Relaxed structures from a DFT study of interstitial H in amorphous In-Ga-Zn oxide (In:Ga:Zn = 2:1:2)

They can include metastable forms and reference structures, such as a clean host or a free molecule. Learned potentials proposed many of the starting structures, and made any amorphous part.

A periodic cell (Ga14In28O91Zn28), relaxed in r2SCAN:
161
Lattice="12.7228 0 0 0 12.7228 0 0 0 12.7228" pbc="T T T"
Zn 5.837 5.678 0.029
O 4.942 9.151 0.142
Zn 8.927 0.867 0.277
Zn 1.004 6.747 0.304
Ga 4.741 11.135 0.277
O 5.245 0.629 0.408
In 8.047 3.697 0.366
Ga 1.929 12.619 0.402
O 12.531 2.565 0.526
O 3.292 3.85 0.498
In 8.528 6.98 0.589
O 7.768 9.111 0.562
Ga 1.619 2.866 0.661
Zn 1.444 9.634 0.677
O 2.957 11.117 0.721
O 6.061 3.954 0.928
O 7.967 12.004 0.873
O 12.449 8.119 1.117
Ga 11.404 12.291 1.109
O 2.528 1.363 1.337
O 9.223 5.103 1.266
O 10.555 10.583 1.307
In 4.646 2.453 1.363
O 0.468 12.085 1.424
O 6.491 6.756 1.529
Ga 8.677 10.472 1.456
O 7.884 1.974 1.726
O 2.341 6.794 1.714
O 10.444 0.829 2.04
Zn 3.053 5.074 2.023
In 5.904 8.784 1.994
O 5.436 10.998 2.041
In 6.515 0.196 2.124
Zn 11.678 2.434 2.217
O 1.493 3.887 2.342
O 9.648 7.606 2.379
Ga 11.499 7.823 2.643
O 1.76 9.573 2.695
Zn 3.565 10.734 2.895
Zn 1.172 0.05 3.105
Ga 2.577 7.944 3.082
O 5.099 1.558 3.223
In 9.843 5.39 3.187
O 8.677 10.278 3.301
O 4.317 5.001 3.439
O 11.755 6.202 3.437
O 4.222 8.754 3.403
In 9.013 1.837 3.502
O 10.52 3.415 3.47
In 6.223 5.877 3.475
O 0.229 1.697 3.679
O 6.8 8.054 3.792
Zn 10.572 10.805 3.757
Zn 8.691 8.318 3.947
O 7.53 0.308 3.969
Ga 1.313 3.184 3.984
O 11.669 9.108 3.959
O 12.221 11.814 3.978
O 2.774 12.113 3.996
Zn 0.644 10.239 4.124
O 8.045 5.301 4.228
Zn 3.59 1.113 4.503
O 2.068 7.108 4.69
Zn 0.208 6.13 4.932
Zn 6.254 1.627 4.951
Zn 3.45 5.595 5.067
O 5.871 10.627 5.139
In 7.832 11.298 5.063
O 10.1 1.422 5.238
O 2.542 2.589 5.206
O 0.349 4.232 5.2
In 11.984 0.684 5.304
Zn 11.207 3.421 5.395
In 5.493 8.538 5.364
O 7.713 2.715 5.48
O 5.272 6.385 5.476
O 9.45 7.704 5.577
O 9.798 10.71 5.637
O 4.909 0.737 6.025
Zn 8.302 4.515 6.009
In 11.129 8.84 6.024
O 0.764 10.024 6.062
In 4.324 11.348 6.313
O 12.563 7.323 6.444
In 1.843 8.313 6.473
O 10.143 4.484 6.563
O 3.806 9.148 6.616
Zn 8.798 1.649 6.703
O 2.701 5.187 6.831
O 12.322 2.241 6.912
O 8.043 12.494 6.878
In 1.41 3.434 6.994
Zn 8.282 7.344 6.995
O 11.803 12.359 7.057
In 5.548 5.328 7.242
O 6.691 8.538 7.2
O 2.824 12.319 7.274
O 7.582 5.618 7.582
In 0.967 11.549 7.583
In 9.936 11.453 7.641
O 5.181 3.389 7.712
In 4.156 1.433 7.909
O 10.737 9.535 7.929
O 5.35 11.023 8.227
O 9.858 1.927 8.318
Zn 12.61 6.657 8.261
Ga 6.885 12.086 8.3
O 0.034 4.735 8.369
Ga 11.689 1.155 8.474
In 10.715 3.906 8.455
Ga 2.854 6.035 8.481
O 4.568 6.648 8.491
O 1.738 7.539 8.463
O 2.422 2.436 8.551
In 4.936 8.729 8.557
O 6.191 0.963 8.871
Zn 7.696 9.153 8.908
O 8.982 7.653 9.012
O 8.215 10.992 9.027
O 0.604 0.434 9.086
Zn 6.383 3.023 9.143
O 0.529 10.381 9.19
O 10.721 12.402 9.413
O 8.093 3.675 9.506
Ga 10.461 8.715 9.519
In 8.246 5.743 9.796
O 3.755 0.448 9.926
O 2.425 5.095 9.94
O 11.975 7.647 9.901
Zn 4.054 11.262 9.854
O 11.83 2.618 9.968
O 10.315 5.278 9.978
O 3.488 9.411 9.973
Ga 2.027 1.23 10.078
O 6.372 8.525 10.12
Zn 8.896 2.043 10.159
In 1.378 8.878 10.224
In 0.642 4.082 10.326
Zn 9.256 11.783 10.639
In 12.421 11.756 10.621
O 5.368 2.846 10.846
O 10.173 9.998 10.839
O 8.005 0.516 11.023
In 5.809 0.759 11.059
Ga 11.283 6.3 11.123
In 3.799 4.146 11.165
O 1.937 2.74 11.32
O 5.524 11.324 11.332
O 1.422 0.026 11.427
O 4.442 6.101 11.62
Zn 3.919 7.923 11.719
Zn 6.548 9.51 11.687
Zn 11.368 2.05 11.811
O 0.052 5.516 11.819
O 7.643 5.685 11.799
O 0.22 10.123 11.901
O 9.466 2.543 12.041
O 2.009 8.138 12.045
O 11.05 0.029 12.07
O 10.19 7.42 12.062
In 11.185 9.217 12.519

A periodic cell (Ga14In28O91Zn28), relaxed in HSE06:
161
Lattice="12.7228 0 0 0 12.7228 0 0 0 12.7228" pbc="T T T"
O 4.89 9.035 0.195
Zn 8.906 0.868 0.278
Zn 0.908 6.778 0.301
Ga 4.635 10.953 0.263
In 8.156 3.713 0.411
Ga 1.852 12.556 0.376
O 5.314 0.82 0.455
O 12.535 2.579 0.531
O 3.353 3.696 0.58
In 8.553 7.013 0.582
O 7.728 9.129 0.566
Ga 1.634 2.793 0.731
Zn 1.303 9.68 0.732
O 2.888 11.067 0.712
O 7.952 12.01 0.894
O 6.233 4.09 1.079
O 12.427 8.156 1.13
Ga 11.371 12.256 1.079
O 9.315 5.156 1.226
O 10.515 10.558 1.249
O 0.414 11.941 1.398
O 2.328 1.227 1.453
In 4.883 2.596 1.463
O 6.533 6.805 1.523
Ga 8.66 10.475 1.456
O 2.474 6.853 1.579
O 7.9 1.994 1.735
O 10.435 0.804 2.017
Zn 3.049 5.071 1.983
In 5.936 8.797 2.036
O 5.385 10.986 1.999
In 6.482 0.163 2.11
Zn 11.65 2.413 2.204
O 1.491 3.917 2.342
O 9.638 7.634 2.377
Ga 11.473 7.87 2.656
O 1.744 9.537 2.726
Zn 3.535 10.725 2.926
Zn 1.19 0.13 2.997
Ga 2.603 7.932 3.059
In 9.861 5.398 3.165
O 5.115 1.573 3.26
O 8.672 10.29 3.3
O 10.492 3.42 3.442
O 4.335 5.027 3.392
In 6.246 5.869 3.431
O 11.746 6.242 3.429
O 4.231 8.756 3.394
In 9 1.828 3.508
O 0.205 1.725 3.678
O 6.795 8.045 3.816
Zn 10.568 10.834 3.79
O 7.516 0.295 3.942
Ga 1.3 3.195 3.977
Zn 8.685 8.331 3.951
O 11.658 9.136 3.979
O 12.224 11.839 3.963
O 2.734 12.116 3.988
Zn 0.659 10.29 4.146
O 8.062 5.302 4.184
Zn 3.58 1.094 4.511
O 2.086 7.085 4.651
Zn 0.211 6.135 4.918
Zn 6.263 1.614 4.968
Zn 3.479 5.588 5.058
In 7.823 11.316 5.066
O 10.133 1.428 5.211
O 2.53 2.594 5.187
O 0.345 4.24 5.192
O 5.881 10.617 5.15
In 12.01 0.681 5.295
O 7.741 2.705 5.45
Zn 11.206 3.411 5.362
In 5.501 8.519 5.383
O 5.293 6.353 5.47
O 9.435 7.705 5.58
O 9.768 10.72 5.637
O 4.898 0.738 6.043
Zn 8.319 4.52 5.975
In 11.115 8.81 6.012
O 0.834 10.025 6.067
O 12.585 7.338 6.425
In 4.361 11.333 6.355
In 1.87 8.3 6.457
O 10.157 4.464 6.551
O 3.826 9.124 6.593
Zn 8.844 1.667 6.691
O 2.709 5.181 6.829
O 12.339 2.242 6.905
O 8.059 12.531 6.864
In 1.42 3.436 6.979
Zn 8.266 7.352 7.007
O 11.835 12.354 7.038
O 6.659 8.516 7.211
In 5.559 5.335 7.252
O 2.862 12.272 7.337
O 7.589 5.601 7.559
In 0.99 11.525 7.594
In 9.96 11.455 7.62
O 5.182 3.404 7.73
In 4.169 1.453 7.918
O 10.713 9.525 7.887
Zn 12.634 6.669 8.248
O 5.415 11.053 8.213
O 9.889 1.955 8.321
Ga 6.92 12.133 8.296
In 10.779 3.903 8.423
O 0.07 4.742 8.374
O 1.761 7.521 8.449
Ga 11.71 1.155 8.458
O 2.416 2.429 8.528
Ga 2.862 6.004 8.493
O 4.57 6.63 8.505
In 4.896 8.715 8.584
O 6.193 0.972 8.915
Zn 7.67 9.183 8.888
O 8.958 7.659 9.005
O 8.241 11.012 8.987
O 0.614 0.426 9.073
Zn 6.351 3.029 9.19
O 0.454 10.361 9.17
O 10.729 12.41 9.381
O 8.061 3.681 9.528
Ga 10.451 8.715 9.481
O 3.39 9.601 9.723
In 8.274 5.728 9.762
Zn 4.059 11.366 9.756
O 3.771 0.533 9.943
O 10.322 5.26 9.936
O 11.941 7.634 9.858
O 11.873 2.625 9.966
O 2.461 5.055 9.957
Ga 2.019 1.242 10.067
O 6.35 8.565 10.092
Zn 8.892 2.064 10.162
In 1.449 8.934 10.182
In 0.657 4.091 10.337
Zn 9.262 11.791 10.607
In 12.409 11.755 10.592
O 10.143 9.983 10.8
O 5.4 2.864 10.917
O 8.007 0.518 11.031
In 5.81 0.766 11.12
Ga 11.269 6.303 11.075
In 3.767 4.05 11.22
O 1.936 2.734 11.344
O 1.411 0.018 11.398
O 5.45 11.33 11.4
Zn 6.469 9.45 11.698
Zn 11.389 2.045 11.807
O 0.027 5.523 11.796
O 7.699 5.736 11.771
O 4.382 5.957 11.797
O 0.184 10.131 11.869
O 11.053 0.025 12.043
O 9.483 2.543 12.043
O 1.918 8.157 12.016
O 10.212 7.421 12.056
Zn 3.7 7.604 12.325
In 11.165 9.225 12.466
Zn 5.953 5.683 12.715

A periodic cell (Ga14HIn28O91Zn28, charge +1), relaxed in r2SCAN:
162
Lattice="12.7228 0 0 0 12.7228 0 0 0 12.7228" pbc="T T T"
Zn 9.007 0.708 0.13
O 4.929 8.809 0.098
Ga 4.769 10.73 0.073
In 8.109 3.485 0.158
Zn 5.879 5.5 0.193
Zn 0.809 6.739 0.314
O 5.369 0.615 0.393
Ga 2.07 12.569 0.395
O 12.65 2.51 0.523
O 3.355 3.911 0.501
Ga 1.719 2.851 0.639
In 8.51 7.048 0.566
Zn 1.364 9.693 0.744
O 3.025 10.994 0.697
O 7.839 9.03 0.802
O 8.096 11.946 0.912
O 6.231 3.856 0.977
O 9.134 5.085 0.969
Ga 11.549 12.197 1.149
In 4.729 2.406 1.209
O 12.432 8.124 1.168
O 2.668 1.358 1.266
O 10.649 10.523 1.373
Ga 8.759 10.415 1.52
O 0.63 12.045 1.49
O 8.02 1.857 1.586
O 6.488 6.679 1.594
O 2.469 6.83 1.585
O 5.486 10.883 1.856
In 6.553 0.117 2.048
In 6.036 8.749 1.985
Zn 3.074 5.039 2.086
O 10.684 0.677 2.225
Zn 11.838 2.34 2.207
O 1.523 3.875 2.336
O 9.646 7.476 2.425
Ga 11.479 7.784 2.684
O 1.781 9.548 2.736
Zn 3.655 10.728 2.808
In 9.831 5.297 2.922
Ga 2.641 7.931 3.079
O 5.17 1.595 3.165
Zn 1.246 12.684 3.236
In 9.159 1.689 3.307
O 10.562 3.372 3.288
O 11.772 6.11 3.345
O 4.285 8.735 3.342
O 8.737 10.268 3.37
O 4.331 5.09 3.48
In 6.276 5.861 3.55
O 0.319 1.661 3.753
O 6.85 8.009 3.838
Zn 10.628 10.836 3.778
O 7.557 0.377 3.934
Ga 1.34 3.203 3.992
Zn 8.737 8.292 3.985
O 11.648 9.08 3.979
O 8.122 5.175 4.131
O 12.312 11.804 4.086
O 2.969 12.104 4.053
Zn 0.64 10.157 4.157
Zn 3.666 1.259 4.422
O 2.064 7.067 4.633
Zn 6.3 1.739 4.864
Zn 0.144 6.122 4.9
Zn 3.506 5.608 5.136
O 5.889 10.686 5.064
In 7.861 11.354 5.052
O 10.031 1.619 5.234
O 2.611 2.696 5.202
Zn 11.133 3.502 5.236
O 0.323 4.221 5.189
In 11.894 0.738 5.32
In 5.523 8.583 5.324
O 5.352 6.37 5.565
O 9.849 10.834 5.644
O 9.426 7.778 5.673
O 7.366 2.886 5.925
O 4.873 0.894 6.043
Zn 8.342 4.553 5.967
In 11.137 8.894 6.064
O 0.664 9.967 6.106
In 4.255 11.503 6.104
O 12.547 7.31 6.407
In 1.828 8.28 6.425
O 3.762 9.18 6.419
O 10.188 4.596 6.469
Zn 8.696 1.776 6.748
O 8.057 12.594 6.838
O 2.741 5.245 6.884
O 12.236 2.34 7.004
In 1.393 3.502 6.98
Zn 8.293 7.372 7.097
O 11.791 12.44 7.087
O 6.634 8.537 7.239
In 5.62 5.415 7.378
O 2.816 12.161 7.406
In 0.907 11.494 7.62
O 7.67 5.585 7.739
In 9.915 11.536 7.654
In 4.239 1.668 7.932
O 10.615 9.582 7.932
O 5.347 11.159 8.024
Zn 12.613 6.735 8.25
Ga 6.852 12.215 8.218
O 5.093 3.657 8.258
In 10.884 3.939 8.294
O 9.74 2.133 8.379
O 0.12 4.818 8.37
O 1.738 7.57 8.442
In 4.751 8.919 8.355
Ga 11.708 1.201 8.526
O 2.371 2.502 8.518
Ga 2.897 6.102 8.531
O 4.6 6.796 8.59
O 6.24 1.096 8.898
Zn 7.609 9.268 8.866
O 8.161 11.085 8.97
O 0.609 0.419 9.117
O 8.856 7.771 9.109
O 0.303 10.351 9.21
Zn 3.788 11.517 9.391
O 10.663 12.529 9.443
Zn 6.375 3.099 9.547
Ga 10.413 8.771 9.532
O 3.239 9.722 9.539
O 3.77 0.642 9.837
In 8.282 5.766 9.84
O 11.909 2.636 9.946
O 10.307 5.259 9.862
O 11.906 7.657 9.859
O 2.452 5.226 10.037
Ga 2.015 1.272 10.067
O 6.083 9.112 10.083
Zn 8.966 2.054 10.182
In 1.405 8.954 10.197
In 0.685 4.123 10.314
O 7.877 3.77 10.483
H 5.823 10.013 10.52
Zn 9.16 11.743 10.604
In 12.404 11.785 10.651
O 10.164 10.052 10.855
O 7.98 0.51 11.023
Ga 11.249 6.291 11.045
In 5.761 0.633 11.053
In 3.8 4.143 11.134
O 5.283 11.28 11.148
O 5.267 2.744 11.152
O 1.968 2.781 11.309
O 1.491 0.024 11.435
Zn 5.849 7.711 11.355
O 7.328 6.466 11.575
O 4.559 6.143 11.714
Zn 11.535 1.999 11.79
O 12.699 5.483 11.805
O 9.665 2.383 12.028
O 10.216 7.408 12.048
O 1.843 8.119 12.029
O 0.204 10.171 11.952
O 11.144 0.002 12.153
In 11.186 9.209 12.505
Zn 3.497 7.458 12.655

A periodic cell (Ga14HIn28O91Zn28, charge +1), relaxed in HSE06:
162
Lattice="12.7228 0 0 0 12.7228 0 0 0 12.7228" pbc="T T T"
Zn 8.989 0.714 0.129
O 4.926 8.813 0.11
Ga 4.765 10.729 0.074
In 8.129 3.482 0.191
Zn 5.908 5.514 0.195
Zn 0.795 6.758 0.308
O 5.399 0.658 0.388
Ga 2.063 12.569 0.385
O 12.646 2.539 0.529
O 3.356 3.895 0.52
Ga 1.717 2.844 0.649
In 8.516 7.059 0.57
Zn 1.351 9.707 0.747
O 3.022 11.002 0.693
O 7.835 9.029 0.828
O 6.224 3.826 0.893
O 8.098 11.952 0.935
O 9.111 5.098 0.992
Ga 11.54 12.193 1.13
In 4.727 2.406 1.231
O 12.411 8.127 1.169
O 2.665 1.352 1.254
O 10.637 10.524 1.348
Ga 8.757 10.42 1.531
O 0.619 12.053 1.476
O 8.029 1.867 1.611
O 6.489 6.687 1.607
O 2.465 6.837 1.589
O 5.482 10.894 1.85
In 6.555 0.126 2.042
In 6.029 8.757 1.988
Zn 3.066 5.045 2.096
O 10.682 0.68 2.2
Zn 11.824 2.346 2.209
O 1.534 3.864 2.349
O 9.637 7.473 2.43
Ga 11.463 7.783 2.683
O 1.771 9.547 2.739
Zn 3.649 10.738 2.805
In 9.814 5.3 2.934
Ga 2.641 7.942 3.077
O 5.168 1.595 3.167
Zn 1.23 12.686 3.222
In 9.171 1.665 3.312
O 10.535 3.376 3.292
O 4.281 8.748 3.335
O 11.745 6.116 3.358
O 8.741 10.276 3.377
O 4.341 5.12 3.479
In 6.271 5.898 3.566
O 0.307 1.662 3.758
O 6.831 8.032 3.844
Zn 10.627 10.83 3.805
O 7.557 0.365 3.924
Ga 1.331 3.194 4
Zn 8.726 8.293 3.985
O 11.636 9.071 3.987
O 2.955 12.113 4.042
O 8.112 5.22 4.141
O 12.312 11.804 4.091
Zn 0.627 10.149 4.166
Zn 3.663 1.248 4.432
O 2.066 7.082 4.633
Zn 6.301 1.721 4.872
Zn 0.143 6.117 4.898
Zn 3.51 5.628 5.141
O 5.895 10.689 5.092
In 7.86 11.361 5.053
O 10.062 1.589 5.217
O 2.596 2.684 5.202
Zn 11.134 3.491 5.239
O 0.323 4.216 5.192
In 11.918 0.731 5.33
In 5.52 8.595 5.335
O 5.35 6.387 5.573
O 9.413 7.786 5.679
O 9.829 10.822 5.655
O 7.425 2.858 5.875
Zn 8.343 4.55 5.963
O 4.859 0.889 6.06
In 11.13 8.867 6.065
O 0.67 9.948 6.111
In 4.272 11.503 6.127
O 12.548 7.306 6.407
In 1.828 8.274 6.428
O 3.766 9.155 6.43
O 10.184 4.558 6.489
Zn 8.735 1.76 6.739
O 8.065 12.587 6.837
O 2.727 5.242 6.882
O 12.254 2.322 7.002
In 1.397 3.492 6.978
Zn 8.286 7.385 7.111
O 11.801 12.428 7.08
O 6.616 8.533 7.253
In 5.628 5.452 7.383
O 2.804 12.078 7.407
In 0.89 11.471 7.621
In 9.929 11.521 7.649
O 7.665 5.597 7.745
In 4.27 1.696 7.943
O 10.641 9.577 7.924
O 5.364 11.155 8.021
O 5.148 3.653 8.169
Zn 12.617 6.724 8.248
Ga 6.864 12.214 8.217
In 10.893 3.929 8.306
O 9.765 2.121 8.387
O 0.121 4.804 8.38
O 1.74 7.564 8.44
In 4.744 8.906 8.359
Ga 11.715 1.196 8.529
O 2.39 2.49 8.492
Ga 2.889 6.088 8.527
O 4.585 6.79 8.59
O 6.25 1.086 8.903
Zn 7.593 9.272 8.885
O 8.174 11.081 8.953
O 0.616 0.417 9.112
O 8.851 7.779 9.11
O 0.329 10.354 9.232
Zn 3.781 11.515 9.345
O 10.685 12.505 9.426
Zn 6.37 3.117 9.526
Ga 10.413 8.772 9.521
O 3.256 9.709 9.551
O 3.77 0.636 9.809
In 8.288 5.769 9.84
O 11.89 7.65 9.847
O 10.303 5.261 9.854
O 11.921 2.638 9.95
O 2.464 5.2 10.028
Ga 2.026 1.278 10.052
O 6.065 9.121 10.091
Zn 8.953 2.069 10.188
In 1.429 8.954 10.192
In 0.687 4.125 10.32
O 7.873 3.785 10.462
H 5.806 10.017 10.521
Zn 9.175 11.746 10.583
In 12.426 11.792 10.652
O 10.148 10.029 10.852
O 7.985 0.509 11.024
In 5.754 0.64 11.047
Ga 11.243 6.295 11.034
O 5.223 2.74 11.072
In 3.791 4.151 11.171
O 5.289 11.296 11.166
O 1.964 2.785 11.305
O 1.499 0.033 11.425
Zn 5.855 7.723 11.374
O 7.343 6.486 11.572
O 4.558 6.142 11.734
Zn 11.53 2.007 11.799
O 12.698 5.495 11.785
O 9.656 2.395 12.035
O 1.838 8.126 12.02
O 0.19 10.179 11.959
O 11.153 0.005 12.135
O 10.227 7.401 12.064
In 11.181 9.212 12.494
Zn 3.491 7.463 12.66

A periodic cell (Ga14HIn28O91Zn28, charge +1), relaxed in r2SCAN:
162
Lattice="12.7228 0 0 0 12.7228 0 0 0 12.7228" pbc="T T T"
Zn 5.911 5.674 0.097
Zn 8.887 0.859 0.177
O 4.901 9.046 0.218
Zn 0.888 6.767 0.281
Ga 4.652 10.958 0.273
In 8.146 3.752 0.437
Ga 1.891 12.572 0.414
O 5.329 0.882 0.468
O 12.58 2.567 0.486
O 3.375 3.753 0.592
In 8.541 7.011 0.609
O 7.742 9.14 0.564
Ga 1.678 2.796 0.716
Zn 1.308 9.686 0.756
O 2.907 11.068 0.752
O 7.987 12.042 0.94
O 12.417 8.128 1.139
Ga 11.408 12.239 1.076
O 6.25 4.182 1.335
O 9.341 5.167 1.266
O 10.538 10.552 1.281
O 0.449 11.952 1.433
O 2.381 1.251 1.489
In 4.871 2.639 1.539
O 6.538 6.835 1.542
Ga 8.674 10.479 1.453
O 2.463 6.873 1.577
O 7.92 1.982 1.669
O 10.552 0.834 2.012
Zn 2.994 5.096 2.01
O 5.406 11.015 2.02
In 6.485 0.197 2.134
In 5.947 8.816 2.078
Zn 11.769 2.493 2.182
O 1.459 3.903 2.348
O 9.621 7.636 2.416
Ga 11.468 7.845 2.671
O 1.727 9.557 2.739
Zn 3.546 10.738 2.947
Zn 1.198 0.114 3.056
Ga 2.593 7.949 3.065
In 9.826 5.402 3.23
O 5.168 1.601 3.34
In 9.158 1.722 3.323
O 8.653 10.302 3.306
O 10.541 3.413 3.399
O 4.272 4.959 3.418
In 6.228 5.751 3.385
O 4.222 8.779 3.414
O 11.735 6.221 3.463
O 0.224 1.726 3.714
O 6.802 7.991 3.841
Zn 10.569 10.813 3.783
O 7.569 0.402 4.002
Ga 1.335 3.196 4.004
Zn 8.67 8.354 3.981
O 11.656 9.125 3.986
O 12.198 11.852 3.991
O 2.768 12.127 4.039
O 8.004 5.042 4.196
Zn 0.637 10.292 4.159
Zn 3.61 1.119 4.545
O 2.078 7.086 4.652
Zn 0.229 6.138 4.925
Zn 6.317 1.631 5.055
Zn 3.461 5.581 5.072
O 5.872 10.624 5.138
In 7.819 11.321 5.067
O 10.058 1.518 5.208
O 2.545 2.6 5.241
O 0.347 4.239 5.208
In 11.962 0.72 5.315
Zn 11.195 3.47 5.313
In 5.5 8.498 5.396
O 5.287 6.319 5.47
O 9.402 7.617 5.579
O 9.776 10.682 5.639
Zn 8.292 4.521 6.044
In 11.076 8.771 6.014
O 4.899 0.744 6.086
O 0.814 10.051 6.077
O 7.408 2.734 6.248
In 4.323 11.348 6.339
O 12.581 7.334 6.431
O 10.149 4.512 6.515
In 1.859 8.316 6.46
O 3.816 9.145 6.596
Zn 8.91 1.581 6.751
O 2.683 5.227 6.852
O 8.075 12.487 6.884
O 12.252 2.304 6.976
In 1.4 3.469 7.01
Zn 8.25 7.318 7.045
O 11.793 12.39 7.058
O 6.661 8.504 7.229
In 5.478 5.342 7.294
O 2.86 12.286 7.423
O 7.541 5.565 7.632
In 9.956 11.402 7.646
In 0.965 11.533 7.614
In 4.102 1.476 7.95
O 5.013 3.443 7.871
O 10.66 9.457 7.909
Zn 6.801 2.772 8.168
O 5.377 11.04 8.227
Zn 12.617 6.722 8.268
Ga 6.901 12.083 8.3
O 9.824 2.041 8.411
In 10.863 3.922 8.363
O 0.094 4.793 8.398
Ga 11.686 1.166 8.521
Ga 2.826 6.056 8.521
O 4.534 6.683 8.537
O 1.731 7.573 8.477
O 2.337 2.453 8.592
In 4.876 8.768 8.605
O 6.219 0.97 8.876
Zn 7.661 9.137 8.919
O 8.914 7.593 9.046
O 8.216 10.972 9.019
O 0.598 0.407 9.107
O 0.376 10.342 9.172
O 10.687 12.427 9.393
Ga 10.398 8.664 9.52
O 7.6 3.588 9.707
In 8.159 5.638 9.791
O 3.366 9.66 9.763
Zn 4.025 11.42 9.77
O 11.881 7.575 9.886
O 3.801 0.605 10.002
O 11.902 2.612 9.978
O 2.435 5.124 10.004
O 10.213 5.134 9.964
Ga 1.997 1.244 10.11
O 6.327 8.543 10.124
Zn 8.823 2.134 10.179
In 1.433 8.964 10.212
In 0.665 4.087 10.367
H 6.255 3.339 10.577
In 12.383 11.748 10.616
Zn 9.234 11.769 10.613
O 10.147 9.987 10.813
O 8.004 0.515 11.03
In 5.837 0.779 11.112
O 5.51 2.957 11.142
Ga 11.185 6.226 11.073
In 3.767 4.117 11.22
O 1.419 0.014 11.433
O 1.995 2.749 11.373
O 5.462 11.349 11.405
Zn 6.482 9.447 11.714
Zn 11.372 2.055 11.807
O 12.695 5.5 11.816
O 7.666 5.627 11.844
O 4.435 6.003 11.781
O 0.184 10.133 11.904
O 9.475 2.575 12.018
O 10.157 7.4 12.033
O 1.916 8.154 12.038
O 11.032 0.031 12.057
Zn 3.707 7.628 12.339
In 11.159 9.189 12.479

A periodic cell (Ga14HIn28O91Zn28, charge +1), relaxed in r2SCAN:
162
Lattice="12.7228 0 0 0 12.7228 0 0 0 12.7228" pbc="T T T"
Zn 5.831 5.673 0.077
Zn 8.896 0.847 0.152
O 4.941 9.164 0.155
Zn 0.954 6.75 0.273
Ga 4.751 11.141 0.281
O 5.291 0.683 0.398
In 8.068 3.72 0.384
Ga 1.949 12.631 0.412
O 12.58 2.57 0.466
O 3.323 3.875 0.514
Ga 1.665 2.865 0.643
In 8.518 6.983 0.581
O 7.765 9.118 0.556
Zn 1.435 9.645 0.678
O 2.968 11.124 0.726
O 7.995 12.025 0.906
O 6.103 4.002 1.054
O 12.414 8.102 1.109
Ga 11.433 12.256 1.065
O 2.57 1.374 1.334
O 9.252 5.122 1.262
O 10.562 10.567 1.285
In 4.682 2.484 1.386
Ga 8.687 10.47 1.44
O 0.49 12.086 1.432
O 6.502 6.771 1.544
O 7.923 1.952 1.655
O 2.292 6.804 1.702
O 10.567 0.837 2.01
Zn 3.013 5.097 2.03
In 5.903 8.788 2.008
O 5.452 11.025 2.045
In 6.526 0.219 2.134
Zn 11.793 2.485 2.176
O 1.476 3.867 2.339
O 9.617 7.604 2.392
Ga 11.474 7.808 2.639
O 1.737 9.589 2.691
Zn 3.563 10.745 2.897
Zn 1.162 0.027 3.137
Ga 2.563 7.96 3.063
In 9.805 5.384 3.203
O 5.162 1.596 3.263
In 9.169 1.731 3.306
O 8.667 10.299 3.292
O 10.555 3.409 3.391
O 4.283 5.008 3.44
O 4.21 8.771 3.392
In 6.21 5.832 3.464
O 11.715 6.198 3.464
O 0.24 1.698 3.705
O 6.787 8.019 3.806
Zn 10.574 10.792 3.759
Zn 8.666 8.345 3.945
O 7.582 0.409 4.005
Ga 1.346 3.176 3.992
O 11.65 9.094 3.961
O 12.198 11.828 4
O 2.796 12.134 4.005
Zn 0.618 10.235 4.129
O 7.986 5.042 4.193
Zn 3.63 1.128 4.507
O 2.063 7.123 4.677
Zn 0.229 6.136 4.91
Zn 6.311 1.641 5.019
In 7.828 11.316 5.047
Zn 3.445 5.62 5.07
O 5.878 10.634 5.142
O 10.048 1.517 5.197
O 2.553 2.584 5.231
O 0.359 4.232 5.191
In 11.945 0.725 5.307
Zn 11.205 3.485 5.304
In 5.493 8.53 5.374
O 5.284 6.362 5.489
O 9.378 7.621 5.561
O 9.783 10.666 5.629
Zn 8.291 4.509 6.036
In 11.055 8.763 6
O 4.91 0.74 6.051
O 0.796 10.06 6.053
O 7.409 2.727 6.227
In 4.306 11.357 6.305
O 12.558 7.33 6.419
O 10.146 4.514 6.505
In 1.837 8.336 6.455
O 3.805 9.158 6.603
Zn 8.895 1.56 6.735
O 2.679 5.221 6.831
O 8.072 12.458 6.877
O 12.253 2.297 6.959
In 1.406 3.455 6.992
Zn 8.242 7.307 7.032
O 11.774 12.394 7.048
O 6.673 8.518 7.212
In 5.473 5.324 7.283
O 2.827 12.313 7.33
O 7.535 5.561 7.626
In 9.951 11.389 7.64
In 0.949 11.554 7.58
O 5.013 3.42 7.816
In 4.094 1.447 7.919
O 10.698 9.46 7.912
Zn 6.796 2.761 8.149
Zn 12.602 6.71 8.247
O 5.333 11.016 8.224
Ga 6.882 12.042 8.277
O 9.819 2.026 8.39
In 10.851 3.917 8.352
O 0.082 4.786 8.37
Ga 11.677 1.163 8.514
Ga 2.813 6.072 8.48
O 4.528 6.68 8.509
O 1.717 7.586 8.455
O 2.348 2.44 8.569
In 4.908 8.753 8.562
O 6.209 0.945 8.823
Zn 7.673 9.112 8.931
O 8.931 7.587 9.03
O 8.205 10.954 9.018
O 0.594 0.411 9.094
O 0.47 10.369 9.175
O 10.697 12.408 9.387
Ga 10.406 8.661 9.519
O 7.589 3.574 9.696
In 8.154 5.63 9.788
Zn 4.046 11.301 9.849
O 10.219 5.146 9.95
O 11.907 7.584 9.885
O 3.777 0.506 9.951
O 11.884 2.612 9.959
O 2.4 5.158 9.962
O 3.465 9.46 9.974
Ga 2.009 1.237 10.092
O 6.327 8.53 10.134
Zn 8.826 2.131 10.16
In 1.38 8.909 10.222
In 0.655 4.087 10.337
H 6.18 3.307 10.54
Zn 9.243 11.765 10.603
In 12.409 11.752 10.616
O 10.163 9.982 10.815
O 8.006 0.513 10.999
In 5.837 0.761 11.023
O 5.394 2.901 11.015
Ga 11.195 6.225 11.075
In 3.765 4.22 11.177
O 1.997 2.766 11.319
O 5.523 11.342 11.333
O 1.413 0.042 11.44
O 4.47 6.127 11.639
Zn 3.911 7.941 11.738
Zn 6.542 9.515 11.692
Zn 11.363 2.062 11.793
O 12.713 5.502 11.798
O 7.631 5.642 11.818
O 0.207 10.127 11.906
O 11.035 0.031 12.046
O 9.465 2.571 12.001
O 10.153 7.395 12.02
O 1.994 8.138 12.036
In 11.173 9.183 12.488
